Relaxed point defects in Al2TiO5 (Cmcm)

Each is one defect in a periodic cell, named by the atoms that it adds and removes. Nearby atoms may have rearranged, and its site needn't be the most stable one. Unless it was free, the lattice is the bulk crystal's, which may come from another functional.

One interstitial F atom (Al24FO60Ti12, charge +3), loosely relaxed in r2SCAN:
97
Lattice="3.5921 -9.347 0 8.9803 4.6735 0 3.5921 0 9.6707" pbc="T T T"
Al 3.579 -8.066 0.379
Al 1.834 -3.296 0.502
Al 5.413 -3.316 0.541
Al 3.538 1.307 0.512
Al 7.26 1.322 0.51
Al 8.995 -3.369 0.554
O 3.623 -2.896 0.622
O 9.027 1.795 0.613
O 5.322 -7.563 0.685
O 7.215 -2.895 0.652
O 10.816 -2.895 0.716
O 5.404 1.709 0.659
O 5.404 -5.055 1.11
O 8.953 -5.128 1.13
O 3.576 -0.392 1.118
O 7.222 -0.386 1.12
O 10.757 -0.358 1.112
O 9 4.296 1.108
Ti 9.025 -6.563 2.268
O 7.199 -7.133 2.392
Ti 5.486 -6.315 2.402
O 5.391 -2.451 2.403
Ti 3.599 -1.698 2.41
Ti 7.145 -1.663 2.414
Ti 10.671 -1.604 2.365
O 7.244 2.192 2.397
O 10.801 2.178 2.394
Ti 9.05 2.984 2.402
O 8.961 -2.403 2.503
F 12.572 -2.288 2.517
O 10.489 -4.474 3.072
O 9.215 -4.937 3.604
O 12.833 -5.093 3.73
O 5.418 -5.045 3.694
O 3.631 -0.376 3.69
O 7.162 -0.38 3.716
O 10.793 -0.496 3.783
O 10.833 -3.341 3.943
O 5.418 1.875 4.141
O 5.436 -7.532 4.178
O 3.59 -2.889 4.172
O 7.14 -2.884 4.226
O 9.023 1.765 4.191
Al 7.224 -7.996 4.269
Al 5.358 -3.321 4.309
Al 10.805 1.33 4.297
Al 7.23 1.351 4.28
Al 12.741 -3.448 4.426
Al 8.863 -3.24 4.36
O 7.227 -6.354 5.443
Al 5.396 -5.956 5.365
O 9.081 -1.756 5.422
O 12.481 -1.847 5.386
Al 3.604 -1.266 5.36
Al 7.168 -1.276 5.39
Al 9.038 3.335 5.394
O 10.823 -6.396 5.459
Al 9.044 -5.993 5.487
O 5.376 -1.72 5.492
O 10.817 2.951 5.528
Al 10.802 -1.158 5.579
O 8.976 -4.234 5.916
O 3.632 0.472 5.922
O 12.598 -4.295 6.024
O 5.308 -4.243 5.956
O 7.221 0.447 5.952
O 10.817 0.52 5.979
Ti 7.186 -7.584 7.195
O 5.372 -6.832 7.171
O 9.003 -6.84 7.239
Ti 5.4 -2.909 7.236
O 7.231 -2.171 7.189
Ti 8.995 -2.937 7.275
Ti 12.584 -2.948 7.286
O 3.618 -2.144 7.293
O 10.802 -2.133 7.268
Ti 7.215 1.727 7.255
Ti 10.815 1.814 7.294
O 8.988 2.511 7.286
O 7.164 -8.933 8.461
O 5.437 -4.222 8.527
O 9.011 -4.247 8.523
O 7.184 0.424 8.53
O 10.829 0.437 8.529
O 12.593 -4.242 8.57
O 7.173 -6.42 8.988
O 12.619 -1.756 9.034
O 5.429 -1.72 8.998
O 9.007 -1.734 9.014
O 10.769 -6.445 9.066
Al 8.978 -5.968 9.117
Al 12.565 -5.975 9.092
Al 7.213 -1.294 9.133
Al 10.81 -1.288 9.133
Al 14.381 -1.258 9.086
O 10.776 2.936 9.057
Al 12.603 3.369 9.105

One interstitial F atom (Al24FO60Ti12, atomic moments summing to 0.9 μB), loosely relaxed in r2SCAN:
97
Lattice="3.5921 -9.347 0 8.9803 4.6735 0 3.5921 0 9.6707" pbc="T T T"
Al 3.581 -8.071 0.548
Al 5.42 -3.366 0.531
Al 1.796 -3.323 0.522
Al 7.17 1.322 0.541
O 5.38 -7.587 0.633
Al 9.001 -3.332 0.563
O 3.606 -2.928 0.628
O 7.207 -2.885 0.63
O 10.789 -2.882 0.636
Al 3.588 1.313 0.551
O 8.971 1.74 0.622
O 5.376 1.765 0.646
O 5.622 -5.1 1.066
O 8.983 -5.074 1.12
O 3.591 -0.423 1.13
O 7.178 -0.401 1.129
O 10.648 -0.39 1.105
O 8.969 4.22 1.11
Ti 5.286 -6.376 2.337
O 7.153 -7.139 2.414
Ti 8.954 -6.394 2.41
F 3.588 -5.102 2.392
O 12.577 -2.743 2.414
O 5.404 -2.482 2.418
O 9.015 -2.457 2.418
Ti 3.597 -1.75 2.413
Ti 7.214 -1.714 2.415
O 7.173 2.193 2.409
O 10.772 2.175 2.405
Ti 8.972 2.928 2.418
Ti 10.889 -1.711 2.497
O 5.519 -5.065 3.718
O 8.984 -5.076 3.695
O 12.579 -5.123 3.716
O 3.58 -0.418 3.695
O 7.18 -0.41 3.709
O 10.564 -0.431 3.761
O 5.38 -7.563 4.195
O 3.587 -2.929 4.192
O 7.195 -2.912 4.193
O 10.793 -2.911 4.189
O 5.377 1.76 4.18
O 8.969 1.756 4.205
Al 7.167 -8.017 4.253
Al 12.591 -3.397 4.276
Al 5.395 -3.321 4.298
Al 8.989 -3.345 4.278
Al 7.173 1.319 4.293
Al 10.758 1.301 4.299
Al 5.389 -5.986 5.391
Al 8.979 -5.969 5.356
Al 3.583 -1.3 5.359
Al 7.186 -1.301 5.377
Al 10.76 -1.304 5.404
Al 8.974 3.348 5.381
O 7.187 -6.397 5.475
O 10.763 -6.42 5.477
O 8.974 -1.756 5.501
O 5.384 -1.74 5.466
O 12.569 -1.726 5.457
O 10.778 2.925 5.474
O 8.994 -4.246 5.949
O 3.585 0.434 5.945
O 12.572 -4.254 5.958
O 5.372 -4.245 5.959
O 7.175 0.421 5.962
O 10.806 0.425 5.977
Ti 7.192 -7.621 7.245
O 5.393 -6.857 7.246
Ti 5.387 -2.936 7.247
Ti 8.974 -2.936 7.242
Ti 12.57 -2.941 7.242
O 7.175 -2.181 7.249
O 10.78 -2.187 7.245
O 8.983 2.487 7.227
O 8.977 -6.865 7.259
O 3.595 -2.174 7.263
Ti 7.187 1.732 7.252
Ti 10.776 1.742 7.253
O 7.18 -8.927 8.537
O 5.417 -4.247 8.535
O 8.965 -4.25 8.524
O 12.582 -4.232 8.543
O 7.184 0.42 8.548
O 10.758 0.429 8.543
O 7.194 -6.403 9.045
O 10.792 -6.433 8.989
O 5.391 -1.747 9.034
O 8.987 -1.749 9.022
O 12.581 -1.716 9.016
O 10.765 2.929 9.024
Al 9.005 -5.979 9.096
Al 12.569 -5.964 9.134
Al 7.194 -1.307 9.132
Al 10.779 -1.296 9.134
Al 14.378 -1.313 9.099
Al 12.566 3.356 9.113

One interstitial F atom (Al48FO120Ti24, charge -1), loosely relaxed in r2SCAN:
193
Lattice="0 9.347 9.6707 0 9.347 -9.6707 -10.7763 9.347 0" pbc="T T T"
O -1.806 11.099 -9.026
O -7.179 15.757 -9.044
O -5.151 13.607 -8.604
O -0.001 8.935 -8.538
Ti 0.001 7.618 -7.254
O -0.015 11.538 -7.254
O -3.628 11.56 -7.253
Ti -1.848 12.289 -7.254
Ti -5.529 12.421 -7.254
F -7.179 13.6 -7.257
O -8.982 16.193 -7.254
O -5.376 16.194 -7.253
Ti -7.18 16.932 -7.254
O -3.604 8.933 -5.969
O 0 8.935 -5.97
O -1.802 13.605 -5.962
O -7.179 18.257 -5.969
O -5.153 13.607 -5.904
O -0.007 6.453 -5.465
O -5.402 11.12 -5.453
O -1.806 11.099 -5.482
O -7.18 15.756 -5.463
O -3.575 15.8 -5.465
O -8.98 20.436 -5.48
Al -3.615 10.678 -5.405
Al -0.008 10.662 -5.383
Al -8.994 15.326 -5.365
Al -5.365 15.326 -5.367
Al -3.594 8.038 -4.3
Al -0.001 8.04 -4.298
Al -8.992 12.699 -4.283
Al -5.367 12.699 -4.283
Al -1.795 12.707 -4.297
Al -7.18 17.373 -4.296
Al -3.582 17.386 -4.297
Al -8.978 22.044 -4.296
O -1.801 7.6 -4.191
O -7.18 12.292 -4.19
O -3.577 12.257 -4.161
O -0.001 12.263 -4.2
O -8.978 16.941 -4.192
O -5.381 16.941 -4.193
O -3.602 9.764 -3.718
O -0.008 9.761 -3.71
O -8.959 14.435 -3.687
O -5.402 14.435 -3.688
O -1.792 14.438 -3.705
O -7.18 19.105 -3.709
Ti -1.792 6.405 -2.418
O -3.588 7.155 -2.418
Ti -7.18 11.069 -2.427
Ti -3.585 11.068 -2.424
Ti 0 11.068 -2.413
O -8.976 11.82 -2.408
O -5.384 11.821 -2.408
O -1.792 11.821 -2.419
Ti -8.978 15.746 -2.413
Ti -5.383 15.746 -2.414
Ti -1.792 15.752 -2.418
O -10.772 16.502 -2.419
O -7.18 16.501 -2.413
O -3.588 16.502 -2.419
Ti -7.18 20.416 -2.41
O -8.976 21.167 -2.428
O -1.792 5.091 -1.131
O -7.18 9.759 -1.127
O -3.576 9.761 -1.126
O -8.985 14.429 -1.124
O -5.376 14.429 -1.124
O -1.793 14.439 -1.131
O -10.759 19.111 -1.119
O -7.18 19.104 -1.126
O -3.603 19.111 -1.118
O -8.958 23.782 -1.149
O -0.007 12.258 -0.676
O -0.002 2.917 -0.637
O -5.381 7.594 -0.645
O -1.782 7.6 -0.646
O -7.18 12.261 -0.636
O -3.583 12.263 -0.637
O -8.974 16.932 -0.638
O -5.386 16.932 -0.638
O -1.802 16.948 -0.646
O -7.18 21.639 -0.644
Al -8.992 22.046 -0.554
Al -5.369 22.046 -0.554
Al -1.796 3.361 -0.539
Al -7.18 8.026 -0.541
Al -3.582 8.039 -0.539
Al -8.978 12.697 -0.54
Al -5.382 12.697 -0.541
Al -1.789 12.708 -0.539
Al -10.765 17.386 -0.537
Al -7.18 17.367 -0.545
Al -3.595 17.385 -0.536
Al -0.002 17.386 -0.539
Al -0.009 1.316 0.547
Al -5.365 5.978 0.528
Al -1.79 5.984 0.538
Al -7.18 10.646 0.543
Al -3.575 10.663 0.546
Al -8.979 15.318 0.541
Al -5.381 15.319 0.541
Al -1.794 15.331 0.538
Al -8.994 24.673 0.529
O -3.576 6.454 0.628
O -8.98 11.089 0.643
O -5.38 11.089 0.643
O -1.778 11.1 0.645
O -7.18 15.742 0.636
O -10.773 15.771 0.641
O -3.587 15.771 0.641
O -0.008 15.8 0.628
Al -10.746 20.025 0.568
Al -7.181 19.972 0.566
Al -3.616 20.025 0.568
O -8.959 20.467 0.617
O -5.402 20.467 0.618
O -1.802 4.258 1.125
O -7.179 8.911 1.132
O -3.583 8.935 1.133
O -8.983 13.591 1.13
O -5.377 13.591 1.129
O -1.781 13.605 1.125
O -7.18 18.232 1.12
O -10.756 18.28 1.132
O -3.605 18.28 1.132
O -9.208 22.954 1.067
O -1.785 6.869 2.417
Ti -3.582 7.619 2.417
O -7.18 11.524 2.417
O -3.569 11.538 2.417
Ti -8.989 12.275 2.417
Ti -5.372 12.275 2.417
Ti -1.736 12.29 2.417
O -8.976 16.192 2.417
O -5.384 16.192 2.417
O -1.798 16.217 2.417
Ti -7.179 16.938 2.417
Ti -10.764 16.968 2.417
Ti -3.595 16.969 2.417
O -7.181 20.645 2.418
O -10.732 20.907 2.417
Ti -8.833 21.768 2.417
O -3.582 8.936 3.701
O -8.983 13.591 3.704
O -5.376 13.591 3.704
O -1.781 13.605 3.709
O -7.179 18.232 3.715
O -10.754 18.28 3.702
O -9.205 22.954 3.767
O -5.381 11.089 4.191
O -1.778 11.099 4.189
O -7.18 15.742 4.199
O -10.773 15.771 4.194
O -3.587 15.771 4.193
O -8.958 20.467 4.217
Al -1.79 5.984 4.296
Al -7.18 10.646 4.291
Al -3.575 10.663 4.287
Al -8.979 15.319 4.293
Al -5.381 15.319 4.293
Al -1.793 15.331 4.296
Al -10.745 20.025 4.266
Al -7.18 19.972 4.268
Al -5.382 12.698 5.374
Al -1.789 12.707 5.374
Al -10.765 17.386 5.371
Al -7.18 17.366 5.38
O -1.782 7.601 5.48
O -7.18 12.261 5.47
O -3.583 12.264 5.471
O -0.006 12.257 5.51
O -8.974 16.932 5.472
O -5.385 16.932 5.472
O -3.577 9.761 5.96
O -8.985 14.429 5.958
O -5.376 14.429 5.958
O -1.792 14.438 5.965
O -10.759 19.111 5.953
O -7.18 19.104 5.96
Ti 0 11.068 7.247
O -5.385 11.821 7.242
Ti -8.979 15.746 7.247
Ti -5.383 15.746 7.247
O -7.18 16.501 7.247
Ti -3.585 11.068 7.258
O -1.793 11.821 7.252
O -10.772 16.502 7.253
O -0.008 9.762 8.545
O -5.403 14.435 8.521
O -3.578 12.257 8.995
O -8.979 16.941 9.026

One interstitial F atom (Al48FO120Ti24, charge +1), relaxed in r2SCAN:
193
Lattice="0 9.347 9.6707 0 9.347 -9.6707 -10.7763 9.347 0" pbc="T T T"
O -1.797 11.122 -9.048
O -7.182 15.767 -9.031
O 0 8.983 -8.507
O -5.383 13.604 -8.54
Ti -5.43 12.303 -7.252
Ti -1.925 12.384 -7.317
O -8.968 16.194 -7.257
O -5.375 16.202 -7.254
Ti -7.172 16.953 -7.255
O -3.622 11.544 -7.179
Ti -10.749 16.978 -7.24
O -1.181 10.859 -6.285
O -8.976 13.591 -5.965
O -5.407 13.599 -5.954
O -7.168 18.265 -5.966
O -3.655 8.916 -5.944
O -1.814 13.514 -5.906
O -10.57 18.18 -5.875
O -8.953 20.45 -5.601
O -5.475 11.108 -5.469
O -10.77 15.732 -5.46
O -3.583 15.745 -5.471
O -7.175 15.766 -5.485
Al -8.967 15.312 -5.375
Al -5.384 15.329 -5.372
Al -3.783 10.601 -5.322
Al -10.556 19.846 -5.185
O -1.992 10.923 -5.083
Al -3.613 8.013 -4.276
Al -8.995 12.703 -4.295
Al -5.435 12.724 -4.27
Al -7.168 17.369 -4.295
Al -3.581 17.368 -4.295
Al -8.982 22.072 -4.293
O -1.795 7.608 -4.195
O -7.214 12.261 -4.177
Al -1.819 12.686 -4.182
O -8.947 16.89 -4.169
O -5.375 16.938 -4.195
Al -10.747 17.293 -4.238
O -10.767 21.516 -4.207
O -3.65 12.271 -4.139
O -3.756 9.735 -3.661
O -8.97 14.42 -3.705
O -5.412 14.445 -3.699
O -1.77 14.421 -3.685
O -7.21 19.106 -3.719
O -10.678 19.023 -3.602
Ti -1.806 6.398 -2.434
O -3.602 7.147 -2.426
Ti -7.196 11.057 -2.419
Ti -3.634 11.071 -2.398
O -8.988 11.817 -2.417
O -5.417 11.828 -2.398
O -1.798 11.816 -2.417
Ti -8.954 15.738 -2.423
Ti -5.38 15.752 -2.408
Ti -1.786 15.754 -2.401
O -10.768 16.47 -2.415
O -7.165 16.507 -2.404
O -3.581 16.497 -2.412
Ti -10.768 20.416 -2.36
Ti -7.19 20.412 -2.421
O -8.981 21.183 -2.414
O -1.799 5.091 -1.157
O -7.184 9.748 -1.132
O -3.578 9.758 -1.115
O -0.011 9.758 -1.094
O -8.973 14.436 -1.138
O -5.382 14.438 -1.124
O -1.788 14.439 -1.118
O -7.176 19.11 -1.132
O -3.59 19.102 -1.135
O -8.986 23.783 -1.124
O -1.795 7.593 -0.651
O -10.768 12.277 -0.677
O -3.59 12.269 -0.65
Al -1.805 3.362 -0.591
O -5.392 7.59 -0.65
O -7.179 12.255 -0.648
O 0 12.264 -0.645
Al -8.96 12.711 -0.577
O -8.974 16.946 -0.646
O -5.372 16.946 -0.637
O -1.788 16.944 -0.63
O -7.185 21.61 -0.639
Al -7.184 8.025 -0.539
Al -3.597 8.03 -0.543
Al -5.388 12.707 -0.543
Al -1.799 12.711 -0.529
Al -10.774 17.369 -0.54
Al -7.169 17.385 -0.542
Al -3.583 17.381 -0.532
Al -8.977 22.056 -0.534
Al -5.392 22.05 -0.542
Al -10.773 26.738 -0.518
Al -10.77 10.678 0.438
Al -5.387 5.985 0.533
Al -1.801 6.013 0.502
Al -7.164 10.642 0.523
Al -3.582 10.648 0.544
Al -5.377 15.339 0.542
Al -8.961 15.364 0.515
Al -7.184 20.005 0.54
Al -3.591 19.99 0.517
Al -8.979 24.678 0.548
O -3.597 6.432 0.624
Al -0.002 10.646 0.568
O -8.964 11.098 0.645
O -5.373 11.096 0.63
O -1.794 11.103 0.641
Al -1.786 15.338 0.553
O -10.771 15.756 0.625
O -7.168 15.792 0.631
O -8.984 20.441 0.636
O -3.58 15.776 0.654
O -5.38 20.446 0.65
O -10.772 25.141 0.655
O -1.875 4.295 1.074
O -7.171 8.922 1.131
O -3.586 8.922 1.133
O -0.006 8.912 1.137
O -8.826 13.646 1.099
O -5.374 13.607 1.124
O -1.786 13.608 1.134
O -7.179 18.282 1.127
O -3.582 18.281 1.139
O -8.989 22.948 1.128
F -10.711 12.021 1.977
O -1.797 6.826 2.41
Ti -3.582 7.608 2.416
Ti -0.007 7.598 2.417
O -7.124 11.548 2.389
O -3.576 11.524 2.415
O -0.005 11.522 2.414
Ti -5.339 12.301 2.408
Ti -1.791 12.292 2.418
Ti -8.823 12.377 2.366
O -8.982 16.208 2.408
O -5.39 16.207 2.42
O -1.783 16.236 2.438
Ti -7.185 16.966 2.413
Ti -3.594 16.963 2.424
O -7.206 20.886 2.406
Ti -8.992 21.638 2.413
O -3.578 8.913 3.709
O -0.013 8.91 3.706
O -8.97 13.61 3.705
O -5.381 13.598 3.705
O -1.806 13.6 3.702
O -7.202 18.269 3.708
O -0.008 6.398 4.189
O -5.378 11.09 4.193
O -1.8 11.095 4.194
O -7.192 15.762 4.187
O -3.593 15.768 4.198
O -9.005 20.437 4.193
Al -1.795 5.949 4.313
Al -7.156 10.642 4.283
Al -3.587 10.642 4.296
Al -0.015 10.641 4.284
Al -8.985 15.342 4.298
Al -5.393 15.325 4.296
Al -1.796 15.331 4.285
Al -7.237 19.99 4.304
Al -0.007 8.022 5.373
Al -5.393 12.698 5.371
Al -1.808 12.709 5.369
Al -7.196 17.368 5.374
O -1.793 7.569 5.481
O -7.201 12.25 5.453
O -3.596 12.258 5.477
O -0.012 12.263 5.477
O -8.992 16.93 5.473
O -5.409 16.913 5.477
O -3.586 9.751 5.963
O -0.011 9.753 5.952
O -9.008 14.434 5.964
O -5.404 14.421 5.964
O -1.81 14.437 5.953
O -7.213 19.094 5.965
Ti -3.602 11.066 7.242
Ti -0.007 11.074 7.22
O -5.401 11.816 7.239
O -1.803 11.827 7.247
Ti -8.99 15.747 7.262
Ti -5.399 15.736 7.251
O -10.775 16.508 7.261
O -7.196 16.49 7.255
O -5.394 14.428 8.542
O -10.774 19.101 8.518
O -3.602 12.259 9.014
O -8.982 16.941 9.04

One interstitial F atom (Al24FO60Ti12, charge +3), loosely relaxed in HSE06:
97
Lattice="3.5921 -9.347 0 8.9803 4.6735 0 3.5921 0 9.6707" pbc="T T T"
Al 3.578 -8.066 0.384
Al 8.998 -3.372 0.544
Al 1.836 -3.293 0.499
Al 5.415 -3.313 0.54
Al 3.538 1.309 0.508
Al 7.263 1.32 0.505
O 3.624 -2.887 0.628
O 9.029 1.801 0.614
O 5.323 -7.555 0.689
O 7.219 -2.889 0.657
O 10.813 -2.886 0.716
O 5.404 1.714 0.667
O 5.405 -5.052 1.115
O 8.963 -5.13 1.121
O 3.576 -0.387 1.12
O 7.222 -0.387 1.121
O 10.749 -0.356 1.116
O 9.003 4.291 1.107
Ti 9.031 -6.549 2.253
O 7.202 -7.106 2.392
Ti 5.494 -6.299 2.403
O 5.392 -2.422 2.402
Ti 3.599 -1.682 2.41
Ti 7.146 -1.649 2.414
Ti 10.667 -1.593 2.361
O 7.244 2.208 2.393
O 10.801 2.205 2.393
Ti 9.052 2.996 2.4
O 8.961 -2.375 2.506
F 12.575 -2.271 2.51
O 10.504 -4.474 3.105
O 9.23 -4.917 3.6
O 12.838 -5.095 3.728
O 5.421 -5.046 3.694
O 3.627 -0.374 3.688
O 7.162 -0.379 3.715
O 10.795 -0.499 3.777
O 10.826 -3.358 3.943
O 5.418 1.893 4.125
O 5.436 -7.528 4.174
O 3.587 -2.884 4.165
O 7.134 -2.875 4.224
O 9.023 1.77 4.187
Al 7.229 -7.995 4.271
Al 5.354 -3.322 4.314
Al 10.803 1.324 4.299
Al 7.229 1.353 4.281
Al 12.746 -3.454 4.433
Al 8.852 -3.237 4.371
Al 5.4 -5.956 5.366
O 12.484 -1.853 5.391
O 9.08 -1.762 5.429
Al 3.6 -1.266 5.356
Al 7.159 -1.273 5.39
Al 9.039 3.333 5.391
O 7.227 -6.365 5.452
O 10.821 -6.402 5.466
Al 9.041 -5.991 5.49
O 5.371 -1.727 5.501
O 10.817 2.94 5.538
Al 10.802 -1.166 5.574
O 8.969 -4.234 5.924
O 3.63 0.47 5.925
O 12.602 -4.299 6.029
O 5.314 -4.244 5.958
O 7.215 0.447 5.954
O 10.814 0.511 5.982
Ti 7.186 -7.596 7.196
O 5.373 -6.853 7.168
O 9.003 -6.858 7.235
Ti 5.399 -2.925 7.238
O 7.229 -2.194 7.185
Ti 12.585 -2.957 7.282
Ti 8.99 -2.948 7.278
O 3.616 -2.17 7.3
O 10.8 -2.157 7.267
Ti 7.214 1.715 7.253
Ti 10.814 1.798 7.296
O 8.986 2.485 7.286
O 7.166 -8.931 8.464
O 5.434 -4.224 8.526
O 9.009 -4.245 8.524
O 7.188 0.427 8.528
O 10.822 0.435 8.528
O 12.589 -4.241 8.561
O 7.172 -6.426 8.98
O 12.618 -1.76 9.023
O 5.432 -1.727 8.99
O 9.007 -1.74 9.009
O 10.775 2.928 9.048
O 10.768 -6.449 9.059
Al 8.977 -5.967 9.12
Al 12.565 -5.975 9.085
Al 7.213 -1.29 9.137
Al 10.81 -1.288 9.132
Al 14.38 -1.259 9.089
Al 12.604 3.368 9.104

One interstitial F atom (Al24FO60Ti12, charge +1), loosely relaxed in HSE06:
97
Lattice="3.5921 -9.347 0 8.9803 4.6735 0 3.5921 0 9.6707" pbc="T T T"
Al 3.615 -7.998 0.428
Al 9 -3.359 0.529
Al 1.803 -3.311 0.5
Al 5.417 -3.313 0.506
Al 3.627 1.31 0.513
Al 7.211 1.329 0.521
O 5.423 -7.565 0.632
O 3.609 -2.915 0.616
O 7.218 -2.869 0.633
O 10.793 -2.874 0.613
O 5.423 1.772 0.636
O 8.987 1.804 0.626
O 9.011 -5.073 1.135
O 5.566 -5.032 1.091
O 3.602 -0.41 1.115
O 7.212 -0.39 1.131
O 10.708 -0.361 1.071
O 8.991 4.324 1.148
F 3.679 -6.645 1.963
Ti 5.565 -6.293 2.35
Ti 10.67 -1.614 2.341
O 7.256 -7.119 2.376
Ti 9.043 -6.371 2.409
O 5.386 -2.436 2.376
Ti 3.588 -1.715 2.391
Ti 7.156 -1.681 2.408
O 7.228 2.248 2.436
O 10.787 2.189 2.376
Ti 9.029 2.983 2.408
O 8.97 -2.445 2.477
O 11.401 -3.14 3.377
O 5.404 -5.073 3.687
O 8.934 -5.091 3.711
O 10.779 -0.504 3.75
O 3.6 -0.423 3.686
O 7.171 -0.405 3.701
O 12.792 -5.188 3.777
O 5.423 -7.574 4.044
O 3.583 -2.932 4.145
O 7.109 -2.888 4.185
O 9.007 1.7 4.204
O 5.407 1.765 4.179
Al 7.218 -8.042 4.261
Al 5.348 -3.351 4.296
Al 8.8 -3.405 4.334
Al 7.205 1.323 4.287
Al 10.792 1.265 4.32
Al 12.809 -3.521 4.464
O 10.594 -3.092 4.56
Al 5.389 -5.957 5.359
Al 8.981 -5.994 5.376
Al 3.585 -1.303 5.357
Al 7.146 -1.284 5.379
Al 9.023 3.272 5.42
O 7.167 -6.45 5.451
O 10.795 -6.409 5.467
O 12.595 -1.862 5.454
O 5.359 -1.744 5.483
O 8.931 -1.745 5.522
Al 10.768 -1.339 5.473
O 10.816 2.855 5.506
O 5.343 -4.247 5.949
O 3.558 0.425 5.932
O 8.828 -4.275 5.993
O 7.159 0.431 5.957
O 10.833 0.386 5.983
O 12.687 -4.341 6.051
Ti 7.191 -7.616 7.207
O 5.395 -6.871 7.24
O 8.989 -6.88 7.22
Ti 5.376 -2.936 7.242
Ti 8.943 -2.944 7.246
O 10.782 -2.223 7.237
Ti 7.196 1.714 7.241
O 9.001 2.424 7.231
Ti 12.585 -2.958 7.287
O 3.602 -2.197 7.275
O 7.16 -2.19 7.263
Ti 10.81 1.714 7.26
O 7.196 -8.92 8.503
O 5.404 -4.233 8.509
O 8.995 -4.235 8.528
O 7.203 0.424 8.526
O 10.806 0.42 8.541
O 12.571 -4.253 8.557
O 7.213 -6.405 8.97
O 10.805 -6.429 8.99
O 5.395 -1.73 9.023
O 8.994 -1.739 9.006
O 12.589 -1.748 8.985
O 10.786 2.934 9.007
Al 9.022 -5.963 9.082
Al 12.592 -5.983 9.132
Al 7.191 -1.3 9.115
Al 10.793 -1.298 9.128
Al 14.384 -1.284 9.079
Al 12.58 3.386 9.13

One interstitial F atom (Al24FO60Ti12, charge -1), loosely relaxed in HSE06:
97
Lattice="3.5921 -9.347 0 8.9803 4.6735 0 3.5921 0 9.6707" pbc="T T T"
Al 1.779 -3.365 0.526
Al 5.417 -3.36 0.524
Al 7.17 1.321 0.543
Al 3.595 -8.057 0.553
O 5.38 -7.568 0.621
Al 9.006 -3.336 0.561
O 3.597 -2.926 0.634
O 7.209 -2.879 0.63
O 10.791 -2.891 0.617
Al 3.572 1.323 0.575
O 8.962 1.77 0.623
O 5.376 1.766 0.651
O 5.62 -5.084 1.069
O 8.98 -5.078 1.126
O 3.587 -0.429 1.135
O 7.183 -0.403 1.127
O 10.554 -0.412 1.071
O 8.976 4.23 1.12
O 7.163 -7.127 2.413
Ti 8.936 -6.385 2.412
Ti 5.247 -6.265 2.411
F 3.599 -5.083 2.407
O 12.575 -2.7 2.413
O 5.406 -2.47 2.412
O 9.004 -2.443 2.414
Ti 3.602 -1.747 2.412
Ti 7.233 -1.709 2.413
Ti 10.926 -1.591 2.414
O 7.173 2.218 2.414
O 10.771 2.193 2.413
Ti 8.97 2.946 2.415
O 8.982 -5.079 3.695
O 12.574 -5.119 3.709
O 3.588 -0.426 3.69
O 7.183 -0.4 3.697
O 5.619 -5.086 3.753
O 10.565 -0.413 3.759
O 5.38 -7.569 4.207
O 3.597 -2.926 4.189
O 7.205 -2.879 4.191
O 10.791 -2.894 4.207
O 5.375 1.766 4.177
O 8.966 1.768 4.206
Al 7.163 -8.023 4.256
Al 5.415 -3.36 4.291
Al 12.575 -3.386 4.273
Al 9.005 -3.335 4.256
Al 7.171 1.322 4.292
Al 10.762 1.308 4.303
Al 5.413 -5.989 5.382
Al 8.977 -5.969 5.359
Al 3.594 -1.306 5.359
Al 7.185 -1.299 5.359
Al 10.761 -1.319 5.386
Al 8.973 3.352 5.377
O 7.204 -6.432 5.522
O 10.76 -6.426 5.483
O 5.388 -1.752 5.473
O 8.966 -1.747 5.517
O 12.578 -1.731 5.471
O 10.782 2.915 5.473
O 8.981 -4.243 5.947
O 12.569 -4.26 5.959
O 5.367 -4.249 5.97
O 3.589 0.421 5.951
O 7.167 0.42 5.965
O 10.811 0.419 5.983
Ti 7.192 -7.632 7.248
O 5.394 -6.892 7.246
Ti 5.389 -2.951 7.247
Ti 8.97 -2.952 7.236
Ti 12.569 -2.951 7.242
O 10.77 -2.219 7.233
Ti 10.778 1.722 7.249
O 8.985 2.455 7.218
O 8.986 -6.899 7.273
O 3.591 -2.202 7.259
O 7.174 -2.206 7.262
Ti 7.186 1.713 7.261
O 7.188 -8.933 8.537
O 5.42 -4.251 8.52
O 8.962 -4.253 8.516
O 12.579 -4.24 8.538
O 10.758 0.428 8.541
O 7.187 0.419 8.552
O 7.187 -6.406 9.028
O 10.8 -6.433 8.98
O 5.386 -1.758 9.029
O 8.985 -1.755 9.02
O 12.564 -1.747 8.965
O 10.761 2.924 9.013
Al 9.005 -5.99 9.112
Al 12.569 -5.964 9.136
Al 7.185 -1.313 9.134
Al 10.781 -1.3 9.133
Al 14.355 -1.315 9.112
Al 12.566 3.356 9.126
